Relaxed surfaces of AlZnPt2 (Fm-3m)

Miller indices refer to the conventional cell with roughly a = 6.1 Å. A slab's termination, or an adsorbate's site, needn't be the most stable one. Unless it was free, the lattice is the bulk crystal's, which may come from another functional.

A (110) slab (4 Al, 8 Pt and 4 Zn atoms), relaxed in RPBE:
16
Lattice="4.3904 0 0 0 6.2089 0 0 0 20.8055" pbc="T T F"
Zn 0 3.104 6.852
Al 0 0 7.153
Pt 2.195 1.547 7.203
Pt 2.195 4.662 7.203
Zn 2.195 0 9.283
Al 2.195 3.104 9.254
Pt 0 1.567 9.374
Pt 0 4.642 9.374
Pt 2.195 1.538 11.432
Pt 2.195 4.671 11.432
Zn 0 3.104 11.522
Al 0 0 11.552
Pt 0 1.557 13.602
Pt 0 4.652 13.602
Al 2.195 3.104 13.652
Zn 2.195 0 13.954

A (110) slab with H added as an adsorbate (8 Al, 1 H, 16 Pt and 8 Zn atoms), relaxed in RPBE with the first 16 atoms held:
33
Lattice="4.3904 6.2089 0 -4.3904 6.2089 0 0 0 20.8055" pbc="T T F"
Zn 0 3.104 5.602
Zn 0 9.313 5.602
Al 0 0 5.903
Al 0 6.209 5.903
Pt -2.195 4.662 5.953
Pt 2.195 4.662 5.953
Pt -2.195 7.756 5.953
Pt 2.195 7.756 5.953
Al -2.195 3.104 8.004
Al 2.195 3.104 8.004
Zn -2.195 6.209 8.033
Zn 2.195 6.209 8.033
Pt 0 1.567 8.124
Pt 0 4.642 8.124
Pt 0 7.776 8.124
Pt 0 10.851 8.124
Pt -2.25 4.678 10.191
Pt 2.224 4.675 10.217
Pt -2.227 7.743 10.189
Pt 2.163 7.748 10.179
Zn -0.021 3.126 10.255
Al -0.02 6.197 10.288
Al 4.363 6.23 10.289
Zn -0.025 9.303 10.272
Pt -0.072 1.593 12.33
Pt -0.088 4.651 12.35
Pt -0.059 7.731 12.341
Al 2.097 3.102 12.402
Al 2.129 9.301 12.357
Pt -0.141 10.838 12.429
Zn -2.264 6.218 12.62
Zn 2.096 6.208 12.704
H 0.374 10.93 13.941

A (110) slab with H added as an adsorbate (8 Al, 1 H, 16 Pt and 8 Zn atoms), relaxed in RPBE with the first 16 atoms held:
33
Lattice="4.3904 6.2089 0 -4.3904 6.2089 0 0 0 20.8055" pbc="T T F"
Zn 0 3.104 5.602
Zn 0 9.313 5.602
Al 0 0 5.903
Al 0 6.209 5.903
Pt -2.195 4.662 5.953
Pt 2.195 4.662 5.953
Pt -2.195 7.756 5.953
Pt 2.195 7.756 5.953
Al -2.195 3.104 8.004
Al 2.195 3.104 8.004
Zn -2.195 6.209 8.033
Zn 2.195 6.209 8.033
Pt 0 1.567 8.124
Pt 0 4.642 8.124
Pt 0 7.776 8.124
Pt 0 10.851 8.124
Pt -2.189 4.677 10.192
Pt 2.189 4.677 10.192
Pt -2.189 7.741 10.192
Pt 2.189 7.741 10.192
Al 0 0 10.266
Zn 0 3.067 10.256
Al 0 6.209 10.332
Zn 0 9.351 10.256
Pt 0 4.525 12.347
Pt 0 7.893 12.347
Pt 0 1.492 12.398
Al -2.195 3.104 12.41
Al 2.195 3.104 12.41
Pt 0 10.926 12.398
Zn -2.056 6.209 12.604
Zn 2.056 6.209 12.604
H 0 0 13.42

A (110) slab with CO added as an adsorbate (8 Al, 1 C, 1 O, 16 Pt and 8 Zn atoms), relaxed in RPBE with the first 16 atoms held:
34
Lattice="4.3904 6.2089 0 -4.3904 6.2089 0 0 0 20.8055" pbc="T T F"
Zn 0 3.104 5.602
Zn 0 9.313 5.602
Al 0 0 5.903
Al 0 6.209 5.903
Pt -2.195 4.662 5.953
Pt 2.195 4.662 5.953
Pt -2.195 7.756 5.953
Pt 2.195 7.756 5.953
Al -2.195 3.104 8.004
Al 2.195 3.104 8.004
Zn -2.195 6.209 8.033
Zn 2.195 6.209 8.033
Pt 0 1.567 8.124
Pt 0 4.642 8.124
Pt 0 7.776 8.124
Pt 0 10.851 8.124
Zn -0.002 3.131 10.245
Pt -2.257 4.691 10.241
Pt 2.253 4.691 10.241
Pt -2.19 7.754 10.16
Pt 2.187 7.754 10.16
Al -0.002 0.012 10.262
Al -0.002 6.198 10.286
Zn -0.002 9.339 10.282
Pt -0.003 1.555 12.288
Al -2.143 3.055 12.34
Al 2.134 3.056 12.341
Pt -0.006 4.634 12.349
Pt -0.003 7.771 12.31
Zn -2.139 6.244 12.586
Zn 2.13 6.243 12.59
Pt -0.009 10.827 12.583
C 0 10.906 14.467
O 0.006 10.944 15.623

A (110) slab with CO added as an adsorbate (8 Al, 1 C, 1 O, 16 Pt and 8 Zn atoms), relaxed in RPBE with the first 16 atoms held:
34
Lattice="4.3904 6.2089 0 -4.3904 6.2089 0 0 0 20.8055" pbc="T T F"
Zn 0 3.104 5.602
Zn 0 9.313 5.602
Al 0 0 5.903
Al 0 6.209 5.903
Pt -2.195 4.662 5.953
Pt 2.195 4.662 5.953
Pt -2.195 7.756 5.953
Pt 2.195 7.756 5.953
Al -2.195 3.104 8.004
Al 2.195 3.104 8.004
Zn -2.195 6.209 8.033
Zn 2.195 6.209 8.033
Pt 0 1.567 8.124
Pt 0 4.642 8.124
Pt 0 7.776 8.124
Pt 0 10.851 8.124
Zn 0 3.156 10.24
Pt -2.195 4.673 10.205
Pt 2.194 4.674 10.206
Al 0 6.209 10.244
Pt -2.195 7.745 10.205
Pt 2.194 7.744 10.206
Zn 0 9.262 10.24
Al 0 0 10.336
Pt 0 1.77 12.335
Pt 0 10.648 12.335
Al -2.195 3.104 12.428
Al 2.195 3.105 12.428
Pt 0 4.783 12.458
Zn -2.45 6.209 12.517
Zn 2.45 6.209 12.518
Pt 0 7.635 12.458
C 0.003 6.209 13.962
O 0.007 6.209 15.143
